Relaxed structures: amorphous SiO2/HfO2 with an oxide layer of 50% Gd and 50% Po

Each slab has the added oxide between SiO2 below and HfO2 above. Learned potentials melted, quenched and relaxed it. DFT then relaxed only its middle, for up to 12 steps.

A slab (Gd4Hf24O110Po4Si24), relaxed in r2SCAN:
166
Lattice="10.5 0 0 0 10.5 0 0 0 29" pbc="T T F"
O 3.78 10.468 5.076
O 1.109 0.936 5.155
O 6.567 9.819 5.335
O 9.047 0.356 5.365
O 8.426 7.992 5.493
Si 2.573 0.771 5.835
Si 8.095 9.594 5.867
Si 10.237 1.318 5.99
O 10.096 2.97 6
O 6.473 6.124 5.992
Si 5.128 10.182 6
O 3.135 2.263 6.174
O 8.878 5.301 6.239
Si 7.968 6.648 6.349
O 5.051 3.951 6.519
O 5.435 1.147 6.682
O 4.681 8.892 6.885
Si 4.541 2.48 6.97
Si 9.962 4.317 6.962
Si 5.628 5.337 7.142
O 0.673 5.413 7.241
O 2.347 10.496 7.271
O 10.433 0.871 7.544
O 8.275 9.634 7.48
O 4.578 6.407 7.75
O 2.32 7.533 7.66
O 7.896 7.128 7.918
Si 3.906 7.888 7.899
Si 0.96 6.769 8.135
O 10.276 7.886 8.123
O 6.603 4.826 8.341
Si 1.273 0.52 8.375
O 9.624 3.639 8.409
Si 8.754 8.41 8.431
O 4.354 2.448 8.576
O 1.787 1.963 8.919
O 4.096 8.544 9.327
O 1.288 6.253 9.635
Si 3.138 2.494 9.671
O 1.165 10.065 9.704
Si 6.89 5.132 9.924
O 8.105 8.8 9.864
Si 9.304 3.426 9.98
O 2.84 4.061 10.089
O 8.43 2.064 10.152
O 8.399 4.732 10.338
O 6.723 6.681 10.405
Si 2.281 5.46 10.648
Si 3.942 7.992 10.809
O 3.495 1.506 10.864
O 5.896 4.25 10.856
Si 7.029 8.18 10.92
O 0.051 3.371 11.022
O 3.585 6.441 10.959
O 6.453 0.349 11.066
Si 1.287 9.666 11.291
Si 7.689 1.3 11.387
O 5.405 8.48 11.431
O 2.804 8.918 11.519
O 10.425 8.788 11.59
O 1.427 5.35 12.011
O 8.819 0.403 12.163
Gd 4.595 0.35 12.254
O 7.868 8.388 12.316
O 7.125 2.463 12.416
Si 6.075 3.721 12.39
Si 0.569 4.016 12.454
O 1.365 0.137 12.553
Si 9.218 9.374 12.556
O 4.601 3.164 12.817
O 1.776 3.149 13.176
O 6.704 4.895 13.327
O 9.798 4.304 13.395
Si 3.273 2.81 13.775
O 3.397 1.208 13.994
Po 5.867 7.522 13.991
O 9.643 9.398 14.105
O 5.398 9.442 14.188
Hf 1.449 10.232 14.567
Hf 8.271 5.127 14.653
O 3.536 3.645 15.119
O 7.604 7.287 15.069
O 9.936 6.113 15.315
O 6.547 1.619 15.358
O 4.609 6.775 15.373
O 0.665 1.147 15.546
Po 8.486 1.345 15.513
O 8.534 3.468 15.659
O 0.91 8.545 15.683
O 3.009 9.887 15.77
Po 0.613 4.476 16.115
Hf 9.474 8.316 16.07
Gd 5.068 0.204 16.237
O 6.657 5.146 16.191
Hf 4.557 4.837 16.354
O 7.832 9.798 16.414
O 2.247 5.58 16.469
Gd 2.822 7.863 16.826
O 4.84 8.773 17.531
Po 1.883 0.868 17.611
O 3.745 1.588 17.627
O 8.623 1.776 17.598
O 5.397 3.509 17.584
O 9.764 4.647 17.589
Gd 6.706 7.097 17.637
O 8.97 7.196 17.561
Hf 7.463 3.807 17.77
O 9.889 9.633 17.833
O 4.312 6.054 17.93
O 0.989 2.741 17.979
O 6.046 0.539 18.383
Hf 7.958 10.336 18.438
O 2.004 8.968 18.564
O 7.58 5.472 18.807
O 1.303 6.05 19.062
Hf 9.723 5.928 19.205
O 6.953 8.764 19.198
Hf 5.072 2.333 19.333
O 6.97 2.795 19.377
Hf 10.197 2.274 19.503
Hf 5.029 9.364 19.485
O 1.142 0.778 19.623
Hf 3.176 5.836 19.574
Hf 0.366 9.314 19.571
O 9.142 0.539 19.973
O 3.871 4 19.975
O 9.51 4.045 20.041
O 3.981 7.638 20.05
O 9.608 7.754 20.037
O 4.151 0.583 20.068
O 0.075 2.35 21.658
O 5.328 2.35 21.663
O 0.078 5.846 21.656
O 5.327 5.852 21.664
O 0.077 9.347 21.658
O 5.331 9.347 21.662
O 2.803 2.353 21.86
O 8.048 2.351 21.851
O 2.801 5.854 21.858
O 8.051 5.854 21.851
O 2.8 9.354 21.86
O 8.052 9.351 21.852
Hf 9.166 0.603 22.139
Hf 3.917 4.104 22.148
Hf 9.165 4.102 22.137
Hf 3.915 7.605 22.15
Hf 9.167 7.602 22.139
Hf 3.916 0.603 22.151
Hf 6.582 2.35 23.245
Hf 1.329 2.352 23.244
Hf 1.329 5.85 23.244
Hf 6.584 5.852 23.245
Hf 6.584 9.348 23.245
Hf 1.327 9.351 23.245
O 0.036 0.601 23.613
O 5.29 0.601 23.62
O 0.035 4.102 23.612
O 5.289 4.104 23.621
O 0.035 7.602 23.613
O 5.289 7.606 23.62
O 2.476 0.603 23.675
O 7.732 0.601 23.667
O 2.477 4.102 23.672
O 7.73 4.102 23.664
O 2.475 7.602 23.673
O 7.732 7.6 23.668

A slab (Gd4Hf24O110Po4Si24), relaxed in r2SCAN:
166
Lattice="10.5 0 0 0 10.5 0 0 0 30" pbc="T T F"
O 0.8 4.905 5.481
O 2.121 7.28 5.465
O 0.813 2.128 5.827
O 10.127 7.461 5.836
O 3.674 9.359 5.77
O 4.831 1.484 5.875
O 3.021 3.514 5.942
Si 0.868 6.426 6.049
O 6.137 9.443 6.106
Si 1.425 3.586 6.23
O 0.05 10.174 6.239
Si 4.831 10.38 6.349
Si 3.241 7.932 6.437
Si 4.372 2.923 6.63
O 5.405 4.219 6.615
O 4.287 6.705 6.622
Si 9.913 8.779 6.79
O 6.742 6.724 6.858
Si 0.687 0.964 6.976
O 8.355 8.876 7.02
Si 6.857 8.357 7.102
Si 5.452 5.758 7.228
O 2.126 0.716 7.719
O 1.055 6.288 7.668
O 1.073 3.748 7.805
O 4.603 10.493 7.941
O 2.691 8.242 7.955
O 10.264 1.556 8.2
O 4.023 2.496 8.174
O 0.096 8.623 8.252
Si 3.498 0.993 8.571
Si 1.317 7.613 8.557
O 6.269 8.581 8.588
O 5.309 5.519 8.835
Si 0.381 2.865 8.959
O 9.737 3.887 9.519
O 3.45 0.745 10.14
O 1.572 7.388 10.11
Si 6.729 8.974 10.072
O 7.892 10.1 10.081
O 1.122 2.351 10.342
Si 5.014 4.952 10.314
O 5.771 3.538 10.439
O 7.437 7.74 10.825
O 5.427 9.555 10.84
O 3.502 4.763 10.899
Si 9.568 4.575 10.972
O 8.107 5.212 11.077
O 7.671 1.9 11.212
Si 4.421 0.221 11.33
O 0.098 5.723 11.345
Si 8.274 0.413 11.418
O 5.628 6.029 11.358
O 9.891 0.659 11.497
Si 1.017 7.04 11.597
Si 0.278 2.006 11.702
Si 6.319 2.661 11.673
Si 7.174 6.395 11.663
O 5.227 1.487 11.949
O 9.861 3.33 12.029
O 0.317 8.269 12.288
Si 3.023 5.003 12.451
O 2.251 6.426 12.51
O 3.457 10.103 12.453
O 7.801 10.262 12.816
O 6.778 3.637 12.892
O 2.158 3.729 12.949
O 0.981 1.565 13.117
O 7.299 6.618 13.246
O 4.205 5.015 13.576
Gd 0.132 9.689 13.903
Si 2.039 2.508 14.019
Si 3.477 10.418 14.062
O 3.338 1.561 14.201
Po 8.224 2.868 14.215
Po 5.054 6.603 14.482
O 4.93 9.983 14.632
O 6.511 1.842 14.699
O 2.213 9.632 14.681
Hf 7.008 10.287 14.766
O 8.909 4.737 14.858
O 9.949 7.857 15.017
O 8.991 0.28 15.144
Hf 8.307 6.801 15.066
O 6.958 8.293 15.305
O 1.478 2.886 15.461
O 6.211 5.517 15.593
O 3.497 6.813 16.098
O 8.376 2.756 16.434
O 0.754 5.537 16.361
Po 1.449 7.378 16.5
O 6.938 0.304 16.734
O 0.576 0.527 16.835
Gd 5.88 2.297 16.886
Hf 9.686 4.392 16.897
O 8.51 6.246 16.973
Po 4.963 8.884 17.091
Hf 9.156 0.739 17.158
O 3.878 1.381 17.255
Hf 1.827 1.987 17.329
O 5.539 7.087 17.912
O 0.062 2.927 17.968
O 3.211 9.287 18.098
O 9.1 9.557 18.222
O 2.627 3.685 18.423
Hf 7.136 5.849 18.408
O 5.734 4.369 18.487
O 1.766 6.931 18.451
Gd 3.718 5.638 18.594
O 8.725 4.538 18.682
O 5.69 9.596 18.818
O 5.895 1.741 19.033
Hf 4.156 0.569 19.234
O 2.099 1.234 19.271
O 8.999 1.381 19.5
O 7.162 6.862 20.02
Hf 9.247 3.25 20.125
Gd 2.229 8.446 20.105
Hf 9.088 9.975 20.101
O 4.058 7.098 20.179
Hf 2.331 2.981 20.293
Hf 5.587 3.224 20.307
Hf 5.724 8.195 20.362
O 4.04 1.91 20.701
O 0.511 3.928 20.716
O 3.896 4.387 20.664
O 7.435 3.921 20.779
O 0.392 9.574 20.769
O 7.318 9.563 20.845
O 4.008 9.67 20.77
O 2.185 3.041 22.405
O 5.682 3.043 22.407
O 9.184 3.038 22.409
O 2.184 8.289 22.421
O 5.682 8.291 22.421
O 9.183 8.287 22.42
O 2.184 0.316 22.609
O 5.687 0.316 22.611
O 9.185 0.31 22.613
O 2.184 5.568 22.606
O 5.689 5.567 22.611
O 9.186 5.565 22.607
Hf 0.435 4.453 22.891
Hf 3.935 4.455 22.891
Hf 7.437 4.453 22.895
Hf 0.436 9.701 22.905
Hf 3.935 9.703 22.905
Hf 7.434 9.701 22.907
Hf 2.186 1.792 23.99
Hf 5.685 1.791 23.992
Hf 9.186 1.787 23.993
Hf 2.185 7.034 24
Hf 5.687 7.036 24.002
Hf 9.187 7.034 24
O 0.435 0.643 24.423
O 3.935 0.644 24.421
O 7.435 0.642 24.426
O 0.438 3.082 24.362
O 3.931 3.083 24.362
O 7.431 3.08 24.364
O 0.434 5.887 24.422
O 3.935 5.888 24.42
O 7.44 5.887 24.425
O 0.435 8.329 24.376
O 3.934 8.329 24.376
O 7.43 8.328 24.378

A slab (Gd4Hf24O110Po4Si24), relaxed in r2SCAN:
166
Lattice="10.5 0 0 0 10.5 0 0 0 30" pbc="T T F"
O 8.537 1.519 5.497
O 7.627 9.33 5.533
O 7.318 6.586 5.599
O 9.685 7.836 5.729
O 0.241 3.421 5.84
O 8.149 4.062 5.772
O 1.026 5.926 6.003
O 5.529 4.662 6.144
Si 7.677 0.293 6.228
Si 9.214 2.897 6.156
Si 8.112 7.9 6.163
Si 7.079 5.138 6.333
O 2.837 4.144 6.391
Si 1.261 4.443 6.641
Si 0.442 7.311 6.582
O 6.146 0.677 6.661
O 1.574 8.473 6.848
Si 4.309 4.074 7.07
O 4.557 2.524 7.382
O 8.451 0.153 7.646
O 9.367 2.627 7.754
O 7.882 7.853 7.784
O 7.405 5.312 7.925
Si 5.653 1.527 7.98
O 10.353 6.924 8.033
O 3.285 7.091 8.145
Si 2.449 8.462 8.231
O 0.984 4.418 8.261
Si 8.473 1.536 8.514
O 4.376 4.827 8.504
O 7.002 2.208 8.584
O 3.362 9.729 8.579
Si 7.291 6.694 8.773
O 5.745 7.101 8.922
Si 4.351 6.326 9.08
O 5.205 0.708 9.301
Si 0.284 7.32 9.57
O 1.567 8.293 9.557
Si 0.44 4.366 9.776
Si 3.919 10.437 9.927
O 8.776 1.303 10.067
O 7.932 6.424 10.206
O 9.384 4.243 10.252
O 0.699 5.92 10.305
O 9.785 8.399 10.284
O 2.9 1.125 10.368
O 1.106 3.025 10.381
O 4.124 6.131 10.676
Si 1.587 1.652 11.112
O 4.197 9.374 11.071
O 0.535 0.391 11.185
Si 8.462 5.228 11.157
Si 10.23 9.489 11.424
O 7.29 4.178 11.64
Po 5.08 4.304 11.642
Gd 7.691 1.726 11.862
O 8.764 9.887 12.051
O 6.437 8.268 12.197
O 5.526 2.178 12.253
O 9.154 6.053 12.37
O 0.59 8.603 12.478
O 1.997 2.206 12.582
Po 4.465 8.095 12.791
Si 7.564 9.157 12.942
O 5.075 5.374 13.208
O 6.916 0.061 13.397
O 10.329 3.615 13.439
O 4.163 9.935 13.733
Si 1.28 2.99 13.824
Si 9.052 6.662 13.871
O 8.297 8.104 13.948
Hf 5.232 1.145 14.061
Si 0.898 8.428 14.062
O 2.298 4.164 14.41
O 2.436 8.156 14.387
O 0.038 7.037 14.526
O 6.777 2.335 14.738
O 8.199 5.548 14.705
O 0.309 9.742 14.794
O 1 1.855 14.928
O 5.154 7.824 14.955
O 3.923 2.308 15.055
Po 8.889 3.609 15.199
Si 3.477 3.775 15.547
Si 0.84 0.465 15.772
O 4.918 4.445 15.824
Hf 3.851 9.222 15.774
O 5.192 0.354 16.012
O 2.301 0 16.299
Gd 6.103 6.178 16.304
O 10.134 4.512 16.463
O 10.127 0.846 16.742
Hf 6.114 2.376 16.672
Gd 1.381 5.989 16.712
O 7.494 3.955 16.817
O 2.638 4.127 16.917
O 2.964 7.8 16.953
O 7.89 6.427 17.516
O 7.475 1.396 17.559
O 4.78 2.808 18.144
Hf 8.812 4.678 18.338
O 4.95 6.145 18.428
O 4.974 9.163 18.394
Hf 9.123 0.809 18.466
O 10.312 6.131 18.505
Po 3.766 0.778 18.625
O 10.251 9.511 18.555
O 9.713 2.771 18.724
O 2.385 5.954 18.702
Gd 8.718 7.95 18.846
Hf 3.474 7.765 18.937
Hf 3.452 4.168 19.003
O 2.369 2.224 19.226
O 2.502 9.768 19.235
O 7.741 10.035 19.36
O 7.411 4.743 19.654
Hf 0.593 2.768 20.233
Hf 0.898 6.033 20.248
Hf 6.01 5.958 20.184
O 7.105 7.664 20.242
Hf 0.793 9.411 20.231
Hf 6.043 9.397 20.156
O 4.729 0.573 20.435
O 1.939 4.285 20.398
O 1.98 7.731 20.363
O 10.293 0.831 20.484
O 9.967 4.445 20.637
O 4.587 4.526 20.592
O 4.65 7.798 20.643
O 10.011 7.804 20.672
O 0.635 2.575 22.299
O 5.883 2.58 22.278
O 0.634 6.08 22.302
O 5.881 6.085 22.281
O 0.635 9.582 22.3
O 5.88 9.591 22.277
O 3.354 2.583 22.482
O 8.608 2.577 22.486
O 3.351 6.084 22.479
O 8.608 6.081 22.489
O 3.351 9.584 22.48
O 8.607 9.58 22.484
Hf 4.471 0.834 22.761
Hf 9.726 0.829 22.781
Hf 4.469 4.334 22.762
Hf 9.723 4.329 22.784
Hf 4.468 7.835 22.76
Hf 9.724 7.832 22.783
Hf 1.89 2.58 23.881
Hf 7.131 2.578 23.867
Hf 1.89 6.081 23.881
Hf 7.131 6.082 23.868
Hf 1.89 9.581 23.882
Hf 7.131 9.582 23.866
O 5.838 0.838 24.238
O 5.838 4.335 24.235
O 5.838 7.841 24.231
O 0.595 0.833 24.258
O 3.039 0.83 24.299
O 8.281 0.828 24.3
O 0.593 4.331 24.258
O 3.037 4.333 24.296
O 8.277 4.328 24.299
O 0.594 7.833 24.258
O 3.038 7.831 24.297
O 8.278 7.832 24.301

A slab (Gd4Hf24O110Po4Si24), relaxed in r2SCAN:
166
Lattice="10.5 0 0 0 10.5 0 0 0 29" pbc="T T F"
O 0.289 7.352 5.037
O 8.168 8.371 5.035
O 7.539 0.433 5.195
O 8.546 5.795 5.245
O 2.95 8.216 5.242
O 5.524 9.154 5.167
O 7.878 3.098 5.571
Si 9.219 7.242 5.57
Si 7.068 9.426 5.637
O 3.415 0.221 5.897
O 10.325 4.081 5.942
Si 4.06 9.236 5.896
O 9.895 1.526 5.964
Si 1.636 7.568 5.963
Si 8.265 1.59 6.072
O 1.94 2.366 6.09
Si 8.732 4.411 6.063
Si 0.412 2.685 6.507
O 2.099 6.208 6.736
Si 2.875 1.327 6.941
O 9.375 7.399 7.187
O 1.203 8.597 7.153
O 7.112 9.356 7.269
O 4.313 8.902 7.447
O 4.19 2.051 7.587
O 8.316 4.594 7.607
O 7.849 1.303 7.651
O 9.588 9.929 7.901
Si 10.303 8.498 7.95
O 1.874 0.763 8.131
O 0.317 2.795 8.136
O 5.764 4.244 8.136
O 3.12 4.274 8.161
Si 2.657 5.803 8.21
Si 8.041 10.284 8.236
Si 4.426 3.384 8.489
Si 7.182 4.704 8.72
O 3.954 6.67 8.666
Si 4.244 8.211 8.953
Si 0.955 1.699 9.155
O 1.597 6.196 9.376
O 7.173 6.151 9.428
O 0.134 8.243 9.5
O 7.602 3.514 9.718
O 5.615 8.257 9.845
O 2.861 8.582 9.827
O 7.871 10.313 9.835
O 10.269 0.947 9.948
O 4.559 2.77 9.992
Si 1.536 7.67 10.154
O 1.792 2.442 10.32
Si 6.537 7.097 10.658
Si 8.982 0.525 10.811
Si 7.559 3.31 11.285
Po 9.899 5.913 11.436
O 8.25 1.853 11.497
Si 4.581 2.808 11.612
O 5.642 6.214 11.646
O 7.868 7.514 11.57
O 0.805 4.494 11.734
O 1.044 7.372 11.664
Si 1.749 3.201 11.765
O 6.063 3.425 11.925
O 8.382 4.478 12.006
O 3.292 3.681 12.066
O 9.34 10.172 12.092
O 4.517 1.429 12.478
O 1.263 2.172 12.912
Gd 6.83 5.593 13.369
O 9.629 6.327 13.39
Gd 9.297 8.538 13.439
Si 4.491 0.758 13.986
Po 8.08 1.288 13.968
O 5.878 10.311 13.972
O 3.254 10.222 14.133
O 7.432 3.159 14.156
O 0.736 8.461 14.418
Si 0.726 2.403 14.462
O 6.25 7.551 14.55
O 0.28 3.921 14.625
O 10.02 1.278 14.666
O 5.674 4.822 14.986
Si 6.349 9.094 15.022
O 7.988 9.408 15.138
O 4.662 1.894 15.177
Gd 0.982 5.891 15.151
O 1.854 1.915 15.519
O 2.863 7.437 15.559
Po 2.087 9.296 15.608
O 7.662 1.351 15.934
Hf 6.549 3.223 16.097
Gd 4.82 6.416 16.214
O 2.392 4.629 16.348
O 5.359 9.29 16.298
Hf 3.26 2.785 16.619
O 8.058 4.274 16.684
O 10.388 9.309 16.892
Hf 8.825 0.071 17.066
O 4.904 3.955 17.186
O 0.424 6.269 17.322
O 3.667 1.109 17.846
O 6.325 1.808 17.897
O 6.391 6.306 17.883
O 8.703 7.233 17.866
O 9.92 1.375 17.957
Hf 5.337 10.391 18.036
O 7.313 9.872 18.123
Hf 8.64 5.227 18.299
O 3.579 6.076 18.272
Hf 1.692 5.104 18.384
Hf 0.085 8.108 18.436
O 2.421 3.227 18.549
O 1.988 8.546 18.698
O 10.299 4.107 18.949
Hf 5.327 5.006 18.971
O 4.749 8.844 19.076
O 7.219 4.114 19.257
Po 7.511 7.96 19.482
O 9.317 9.019 19.63
Hf 10.328 2.191 19.671
Hf 3.378 7.559 19.746
Hf 3.399 1.929 19.768
Hf 6.708 2.279 19.795
O 4.845 3.339 19.98
O 5.153 0.834 20.129
O 1.716 6.166 20.086
O 1.541 1.244 20.225
O 8.537 1.485 20.223
O 8.492 6.239 20.181
O 5.018 6.367 20.344
O 3.328 2.296 21.89
O 6.824 2.293 21.889
O 10.327 2.291 21.889
O 3.32 7.544 21.885
O 6.827 7.542 21.887
O 10.329 7.541 21.887
O 3.326 5.018 22.08
O 6.827 5.016 22.08
O 10.327 5.013 22.076
O 3.327 10.27 22.081
O 6.827 10.266 22.079
O 10.327 10.266 22.078
Hf 1.578 0.886 22.372
Hf 5.077 0.887 22.373
Hf 8.577 0.884 22.371
Hf 1.576 6.136 22.369
Hf 5.076 6.134 22.368
Hf 8.578 6.133 22.369
Hf 6.826 3.548 23.472
Hf 10.327 3.549 23.471
Hf 3.326 3.55 23.473
Hf 3.325 8.798 23.469
Hf 6.826 8.799 23.468
Hf 10.327 8.798 23.47
O 1.577 2.258 23.844
O 5.077 2.259 23.845
O 8.576 2.257 23.841
O 1.576 7.507 23.843
O 5.072 7.509 23.836
O 8.578 7.507 23.839
O 1.574 4.7 23.898
O 5.076 4.7 23.898
O 8.578 4.699 23.899
O 1.575 9.949 23.899
O 5.077 9.949 23.898
O 8.576 9.948 23.898

A slab (Gd4Hf24O110Po4Si24), relaxed in r2SCAN:
166
Lattice="10.5 0 0 0 10.5 0 0 0 30" pbc="T T F"
O 8.62 4.161 5.449
O 5.714 4.137 5.641
O 0.747 5.16 5.607
O 2.702 7.331 5.734
O 5.277 7.773 5.92
O 3.892 2.138 6.069
Si 7.195 4.681 6.119
O 7.341 6.293 6.058
O 3.81 9.864 6.246
Si 10.064 4.243 6.268
Si 2.022 5.938 6.323
O 3.202 4.806 6.357
Si 4.367 3.67 6.491
Si 3.845 8.242 6.488
O 0.061 2.708 6.617
O 7.486 8.92 6.707
Si 6.628 7.547 6.774
O 9.301 0.423 6.887
Si 3.911 0.792 7.027
Si 8.727 9.537 7.538
O 9.757 8.275 7.62
Si 9.943 1.676 7.742
O 7.202 4.192 7.657
O 9.688 4.899 7.72
O 1.394 6.51 7.706
O 2.667 0.768 8.037
O 5.21 1.019 8.023
O 4.679 3.568 8.081
O 3.847 7.892 8.092
O 6.277 7.185 8.341
Si 0.535 7.675 8.427
Si 8.517 4.153 8.577
O 8.979 2.593 8.693
O 1.433 8.998 8.67
O 0.371 0.977 8.873
Si 5.148 2.332 9.009
O 8.257 10.079 8.988
Si 1.675 0.043 9.074
Si 4.896 7.31 9.199
O 8.315 5.077 9.834
O 4.103 6.029 9.819
O 10.437 7.068 9.778
O 6.483 2.651 9.9
O 4.018 2.038 10.204
O 5.349 8.12 10.548
Si 8.492 10.125 10.584
O 2.062 10.293 10.637
O 10.037 9.844 10.904
O 1.736 5.652 11.092
O 8.221 1.137 11.163
Si 3.373 5.666 11.224
Si 0.455 6.625 11.225
Si 7.209 2.397 11.344
O 7.672 8.965 11.293
Si 8.225 5.33 11.409
Si 3.304 2.642 11.547
O 1.689 2.498 11.556
O 3.812 4.169 11.602
Si 0.942 9.599 11.64
O 7.059 6.386 11.726
Si 6.469 7.959 11.77
O 7.965 3.762 11.908
O 9.669 5.911 11.931
O 1.016 7.984 11.961
O 6.218 1.949 12.505
O 3.771 6.631 12.459
Po 0.139 2.228 12.909
O 3.739 2.028 13.021
O 1.042 10.42 12.989
O 6.126 8.365 13.253
O 0.377 4.04 13.729
Si 5.233 1.902 13.787
Po 2.664 6.581 14.224
O 5.048 0.427 14.403
Gd 2.711 0.224 14.45
O 0.772 1.672 14.729
O 3.048 8.447 14.797
O 5.659 2.956 14.909
Gd 6.709 9.475 15.093
O 4.078 5.774 15.33
Po 8.14 5.21 15.531
O 8.796 3.153 15.614
O 8.986 9.846 15.64
Hf 0.455 3.567 15.784
O 8.107 7.417 15.778
O 2.49 2.974 16.024
O 1.519 5.295 16.064
Si 9.076 8.489 16.546
O 2.796 0.083 16.552
O 0.087 7.926 16.685
O 6.971 0.915 16.793
O 9.701 5.228 16.823
O 5.763 8.704 16.8
Hf 6.238 2.681 16.873
O 6.711 4.92 16.858
Hf 3.383 4.659 16.976
Gd 3.637 8.54 17.102
Gd 9.155 0.904 17.407
O 0.322 2.472 17.477
O 4.425 2.537 17.643
Hf 2.293 1.644 17.658
Hf 0.75 6.391 17.733
O 2.719 6.594 17.727
O 8.399 9.005 17.977
O 0.795 0.192 18.397
O 2.305 3.755 18.464
O 7.299 3.229 18.572
O 4.689 4.803 18.569
O 4.479 9.732 18.713
Hf 6.417 8.912 18.791
O 5.901 7.124 19
Hf 6.624 5.29 19.09
O 0.54 7.823 19.323
O 0.399 5.381 19.547
O 8.768 1.006 19.624
O 2.96 1.539 19.604
O 8.319 6.261 19.653
Hf 4.142 3.275 19.819
Po 0.639 3.396 19.946
Hf 0.541 9.715 20.026
O 5.531 1.661 20.189
Hf 4.221 0.074 20.444
Hf 7.539 2.309 20.353
Hf 9.805 6.909 20.638
O 5.966 4.134 20.695
O 9.171 3.684 20.808
O 5.902 9.47 20.75
O 2.352 9.601 20.804
O 2.426 3.935 20.877
O 9.389 8.891 20.85
O 0.573 2.519 22.436
O 4.072 2.524 22.434
O 7.58 2.519 22.436
O 0.577 7.768 22.444
O 4.076 7.772 22.442
O 7.585 7.767 22.445
O 0.575 5.046 22.637
O 7.577 5.047 22.634
O 4.076 5.05 22.629
O 0.572 10.296 22.639
O 4.074 10.298 22.634
O 7.577 10.294 22.638
Hf 2.326 3.936 22.918
Hf 5.825 3.937 22.917
Hf 9.326 3.934 22.922
Hf 2.323 9.184 22.926
Hf 5.824 9.185 22.926
Hf 9.326 9.182 22.93
Hf 0.573 1.273 24.024
Hf 4.073 1.274 24.018
Hf 7.574 1.271 24.022
Hf 0.576 6.519 24.028
Hf 4.078 6.52 24.024
Hf 7.579 6.518 24.027
O 2.324 0.128 24.448
O 5.822 0.127 24.446
O 2.323 2.569 24.392
O 5.822 2.567 24.388
O 9.324 2.567 24.398
O 2.329 5.373 24.446
O 5.826 5.374 24.445
O 9.325 5.372 24.45
O 2.325 7.816 24.4
O 5.827 7.816 24.398
O 9.329 7.814 24.407
O 9.323 0.126 24.452
